Relaxed structures from a DFT study of interstitial F in Ge (Fd-3m); at the measured lattice

They can include metastable forms, forms that only their symmetry keeps from distorting, and reference structures, such as a clean host or a free molecule. Many lattices were held, and may come from another functional. Learned potentials proposed many of the starting structures, and made any amorphous part.

A supercell with the defect (1 F and 216 Ge atoms, charge +1), relaxed in r2SCAN:
217
Lattice="-16.9712 0.0001 0 -0.0001 16.9732 0 0 0 -16.9735" pbc="T T T"
Ge -16.258 0.718 -16.257
Ge -10.582 0.733 -16.258
Ge -4.947 0.701 -16.265
Ge -13.432 3.536 -16.265
Ge -7.785 3.526 -16.262
Ge -2.127 3.531 -16.265
Ge -16.269 6.345 -16.269
Ge -4.997 6.321 -16.26
Ge -10.607 6.363 -16.266
Ge -2.225 9.083 -16.258
Ge -13.423 9.196 -16.279
Ge -7.783 9.19 -16.266
Ge -10.596 12.03 -16.258
Ge -4.967 12.016 -16.272
Ge -2.1 14.847 -16.272
Ge -7.776 14.854 -16.265
Ge -13.355 14.935 -16.237
Ge -15.894 12.404 -15.891
Ge -6.359 2.12 -14.853
Ge -3.54 4.947 -14.854
Ge -9.187 4.955 -14.853
Ge -12.021 7.778 -14.852
Ge -6.365 7.783 -14.852
Ge -0.702 7.766 -14.862
Ge -3.535 10.62 -14.866
Ge -6.365 13.439 -14.851
Ge -3.529 16.255 -14.857
Ge -12.008 2.137 -14.847
Ge -0.707 2.127 -14.847
Ge -14.846 4.945 -14.85
Ge -14.769 10.581 -14.771
Ge -9.188 10.61 -14.849
Ge -11.993 13.454 -14.838
Ge -14.83 16.302 -14.833
Ge -9.18 16.276 -14.85
Ge -0.694 13.568 -14.714
Ge -13.419 0.732 -13.421
Ge -7.771 0.711 -13.432
Ge -2.124 0.709 -13.438
Ge -16.265 3.537 -13.431
Ge -10.599 3.548 -13.43
Ge -4.953 3.535 -13.435
Ge -13.438 6.365 -13.438
Ge -7.78 6.369 -13.435
Ge -2.127 6.363 -13.436
Ge -16.282 9.196 -13.429
Ge -10.608 9.196 -13.437
Ge -4.942 9.196 -13.439
Ge -13.385 12.049 -13.383
Ge -7.777 12.022 -13.434
Ge -2.103 12.017 -13.433
Ge -4.948 14.849 -13.438
Ge -10.589 14.864 -13.423
Ge -16.23 14.952 -13.336
Ge -14.844 2.138 -12.012
Ge -9.187 2.126 -12.022
Ge -3.54 2.121 -12.027
Ge -12.018 4.959 -12.02
Ge -6.367 4.952 -12.027
Ge -0.709 4.951 -12.023
Ge -14.853 7.778 -12.027
Ge -9.195 7.781 -12.025
Ge -3.535 7.781 -12.024
Ge -11.994 10.609 -11.995
Ge -6.36 10.61 -12.026
Ge -0.704 10.614 -12.004
Ge -9.179 13.442 -12.015
Ge -3.531 13.437 -12.029
Ge -14.834 13.456 -11.99
Ge -12.011 16.277 -12.014
Ge -6.358 16.268 -12.023
Ge -0.713 16.328 -11.965
Ge -16.254 0.742 -10.572
Ge -10.6 0.715 -10.6
Ge -4.95 0.707 -10.608
Ge -13.43 3.548 -10.599
Ge -7.778 3.538 -10.607
Ge -2.125 3.531 -10.612
Ge -16.268 6.363 -10.607
Ge -10.608 6.369 -10.606
Ge -4.955 6.362 -10.614
Ge -13.441 9.195 -10.609
Ge -7.781 9.193 -10.615
Ge -2.126 9.189 -10.602
Ge -16.259 12.03 -10.595
Ge -10.596 12.032 -10.596
Ge -4.949 12.023 -10.61
Ge -13.42 14.866 -10.586
Ge -7.77 14.857 -10.603
Ge -2.122 14.853 -10.604
Ge -12.019 2.127 -9.19
Ge -6.365 2.121 -9.196
Ge -0.711 2.138 -9.178
Ge -3.542 4.943 -9.206
Ge -14.85 4.957 -9.19
Ge -9.195 4.951 -9.197
Ge -12.026 7.781 -9.196
Ge -6.371 7.774 -9.205
Ge -0.708 7.776 -9.195
Ge -14.847 10.61 -9.191
Ge -9.195 10.606 -9.2
Ge -3.54 10.608 -9.197
Ge -12.01 13.444 -9.181
Ge -6.359 13.44 -9.194
Ge -0.707 13.443 -9.189
Ge -14.845 16.277 -9.181
Ge -9.188 16.269 -9.191
Ge -3.538 16.266 -9.195
Ge -13.431 0.714 -7.768
Ge -7.778 0.708 -7.777
Ge -2.124 0.702 -7.778
Ge -16.262 3.537 -7.774
Ge -10.608 3.538 -7.776
Ge -4.953 3.531 -7.782
Ge -13.438 6.369 -7.777
Ge -7.784 6.362 -7.783
Ge -2.128 6.353 -7.793
Ge -16.266 9.19 -7.782
Ge -10.614 9.194 -7.783
Ge -4.962 9.189 -7.793
Ge -13.433 12.023 -7.778
Ge -7.795 12.026 -7.795
Ge -2.128 12.023 -7.784
Ge -16.264 14.855 -7.776
Ge -10.601 14.858 -7.768
Ge -4.95 14.854 -7.778
Ge -14.849 2.123 -6.359
Ge -9.194 2.121 -6.367
Ge -3.541 2.113 -6.37
Ge -6.372 4.943 -6.373
Ge -0.717 4.939 -6.378
Ge -12.026 4.952 -6.367
Ge -14.851 7.785 -6.364
Ge -9.205 7.774 -6.374
Ge -3.551 7.763 -6.388
Ge -12.02 10.612 -6.366
Ge -6.4 10.598 -6.402
Ge -0.715 10.603 -6.378
Ge -14.846 13.441 -6.37
Ge -9.189 13.441 -6.361
Ge -3.538 13.437 -6.369
Ge -12.018 16.271 -6.359
Ge -6.365 16.266 -6.366
Ge -0.708 16.265 -6.363
Ge -4.952 0.701 -4.95
Ge -7.783 3.531 -4.951
Ge -2.127 3.523 -4.957
Ge -16.265 6.336 -4.979
Ge -10.616 6.362 -4.953
Ge -4.961 6.355 -4.959
Ge -7.795 9.187 -4.961
Ge -2.141 9.178 -4.985
Ge -16.27 12.02 -4.969
Ge -10.608 12.024 -4.95
Ge -5.013 12.028 -5.009
Ge -16.266 0.703 -4.947
Ge -10.608 0.71 -4.946
Ge -13.437 3.538 -4.948
Ge -13.434 9.197 -4.946
Ge -2.121 14.847 -4.944
Ge -13.437 14.851 -4.949
Ge -7.778 14.856 -4.946
Ge -0.735 7.727 -3.592
Ge -6.389 7.763 -3.552
Ge -3.639 10.572 -3.64
Ge -12.025 2.123 -3.538
Ge -6.368 2.114 -3.541
Ge -0.707 2.12 -3.539
Ge -9.204 4.943 -3.543
Ge -3.549 4.933 -3.55
Ge -14.852 4.951 -3.536
Ge -12.021 7.782 -3.535
Ge -14.853 10.627 -3.544
Ge -9.194 10.609 -3.542
Ge -12.019 13.443 -3.537
Ge -6.366 13.439 -3.536
Ge -0.702 13.418 -3.539
Ge -14.852 16.258 -3.534
Ge -9.192 16.27 -3.538
Ge -3.533 16.264 -3.535
Ge -2.257 12.008 -2.263
Ge -16.239 9.111 -2.205
Ge -13.439 0.708 -2.121
Ge -7.777 0.702 -2.12
Ge -2.123 0.707 -2.122
Ge -16.265 3.531 -2.124
Ge -10.611 3.531 -2.121
Ge -4.959 3.523 -2.123
Ge -2.139 6.338 -2.133
Ge -13.434 6.364 -2.121
Ge -7.794 6.352 -2.125
Ge -10.602 9.19 -2.124
Ge -4.986 9.173 -2.138
Ge -13.423 12.019 -2.11
Ge -7.784 12.022 -2.126
Ge -16.274 14.85 -2.106
Ge -4.939 14.844 -2.116
Ge -10.603 14.856 -2.119
Ge -1.088 10.24 -1.085
Ge -14.845 2.127 -0.708
Ge -9.182 2.129 -0.711
Ge -3.537 2.119 -0.708
Ge -6.388 4.927 -0.715
Ge -0.715 4.94 -0.715
Ge -12.019 4.951 -0.708
Ge -3.614 7.703 -0.732
Ge -14.854 7.766 -0.696
Ge -9.193 7.776 -0.708
Ge -12.001 10.613 -0.705
Ge -6.375 10.602 -0.716
Ge -9.187 13.443 -0.708
Ge -3.531 13.414 -0.703
Ge -14.732 13.547 -0.711
Ge -11.976 16.315 -0.712
Ge -6.358 16.263 -0.708
Ge -0.7 16.282 -0.701
F -0.21 11.549 -0.023
